Relaxed structures: P63/mmc AuSn(10-10) on P-3m1 Ti2O(01-11)

2 cells of AuSn(10-10) on 3 of Ti2O(01-11), with [1-213] along [10-1-1]; the film is strained by +2.0% and −2.5% in the plane and −0.1% along its normal. The learned potential PET-MAD placed the film on the substrate, for up to three pairs of terminations. DFT then relaxed up to 6 Å on each side of the interface, with the rest of the substrate held and the rest of the film rigid, and the same atoms of each slab alone.

The interface (16 Au, 18 O, 16 Sn and 36 Ti atoms), relaxed in r2SCAN+rVV10:
86
Lattice="4.4222 5.4488 0 -4.4222 5.4488 0 0 0 40.32" pbc="T T F"
O 0.003 0.658 6.783
O -1.471 6.107 6.783
O 1.477 6.107 6.783
Ti -1.47 2.073 6.873
Ti 1.478 2.073 6.873
Ti 0.004 7.521 6.873
Ti -2.951 4.588 7.118
Ti -0.003 4.588 7.118
Ti 2.946 4.588 7.118
Ti 0.001 0.844 9.017
Ti -1.473 6.292 9.017
Ti 1.475 6.292 9.017
O -2.95 4.769 9.181
O -0.001 4.769 9.181
O 2.947 4.769 9.181
Ti -1.478 3.26 9.311
Ti 1.47 3.26 9.311
Ti -0.004 8.709 9.311
Ti -2.948 5.127 11.272
Ti 0 5.127 11.272
Ti 2.949 5.127 11.272
O -1.474 3.589 11.405
O 1.474 3.589 11.405
O 0 9.038 11.405
Ti 0 2.044 11.549
Ti -1.474 7.493 11.549
Ti 1.474 7.493 11.549
Ti -1.474 3.937 13.517
Ti 1.474 3.937 13.517
Ti 0 9.386 13.517
O 0.003 2.398 13.67
O -1.479 7.846 13.67
O 1.473 7.845 13.67
Ti -2.949 6.304 13.802
Ti -0.009 6.31 13.789
Ti 2.955 6.31 13.789
Ti 0.031 2.716 15.794
Ti -1.508 8.165 15.794
Ti 1.472 8.197 15.778
O -0.02 6.655 15.881
O 2.963 6.655 15.88
Ti 1.471 5.119 15.98
O -2.95 6.628 15.972
Ti -1.495 5.106 16.06
Ti 0.016 10.555 16.059
Ti 0.029 6.906 17.922
Ti 2.914 6.905 17.919
O 1.471 5.414 18.026
O -1.489 5.361 18.13
O 0.006 10.81 18.13
Ti 0.018 3.989 18.254
Ti 2.922 3.988 18.252
Ti -2.952 6.922 18.27
Ti -2.953 3.919 18.472
Sn -0.831 2.381 20.38
Sn -0.681 7.818 20.38
Au 1.462 3.774 20.839
Au 1.456 6.431 21.422
Au -2.97 6.466 21.353
Au -2.971 3.791 21.46
Sn -0.692 5.038 22.523
Sn 3.599 5.04 22.526
Sn 1.441 2.396 23.757
Sn 1.44 7.814 23.939
Au -0.718 3.737 25.047
Au -0.824 9.185 25.047
Au -0.748 1.017 25.083
Au -0.794 6.466 25.082
Sn -2.982 5.121 26.261
Sn 1.44 5.121 26.261
Sn -0.771 2.396 27.552
Sn -0.771 7.845 27.552
Au -2.982 3.759 28.781
Au 1.44 3.759 28.781
Au -2.982 6.483 28.781
Au 1.441 6.483 28.781
Sn -0.77 5.122 29.907
Sn 3.652 5.122 29.907
Sn 1.455 2.396 31.348
Sn 1.455 7.845 31.348
Au -0.755 1.039 32.435
Au -0.757 3.751 32.426
Au -0.755 6.488 32.435
Au -0.757 9.2 32.426
Sn -2.967 5.117 33.557
Sn 1.456 5.117 33.557

The strained slab of P63/mmc AuSn(10-10) alone (16 Au and 16 Sn atoms), relaxed in r2SCAN+rVV10:
32
Lattice="4.4222 5.4488 0 -4.4222 5.4488 0 0 0 26.88" pbc="T T F"
Sn -0.771 2.448 6.791
Sn -0.771 7.897 6.791
Au -2.983 3.806 7.974
Au 1.44 3.806 7.974
Au -2.983 6.54 7.975
Au 1.439 6.54 7.975
Sn -0.772 5.172 8.967
Sn 3.65 5.172 8.967
Sn 1.434 2.449 10.451
Sn 1.434 7.897 10.451
Au -0.777 1.077 11.594
Au -0.777 3.821 11.594
Au -0.777 6.526 11.594
Au -0.777 9.27 11.594
Sn -2.988 5.174 12.784
Sn 1.434 5.174 12.784
Sn -0.777 2.449 14.076
Sn -0.777 7.898 14.076
Au -2.988 3.811 15.305
Au 1.434 3.812 15.305
Au -2.988 6.536 15.305
Au 1.434 6.536 15.305
Sn -0.777 5.174 16.431
Sn 3.646 5.174 16.431
Sn 1.448 2.449 17.871
Sn 1.448 7.898 17.871
Au -0.764 3.804 18.95
Au -0.764 9.253 18.95
Au -0.762 1.092 18.958
Au -0.762 6.541 18.958
Sn -2.973 5.17 20.081
Sn 1.449 5.17 20.081
